Relaxed crystal structures

PbS (P4/nmm), relaxed in r2SCAN+rVV10:
{"group": "P4/nmm", "origin": 1, "cell": {"a": 5.065, "c": 4.03}, "sites": [["Pb", "2c", 0, 0.5, 0.3174], ["S", "2a", 0, 0, 0]]}

Pb2S (P-3m1), relaxed in r2SCAN+rVV10:
{"group": "P-3m1", "cell": {"a": 3.715, "c": 6.785}, "sites": [["Pb", "2d", "1/3", "2/3", 0.2844], ["S", "1a", 0, 0, 0]]}
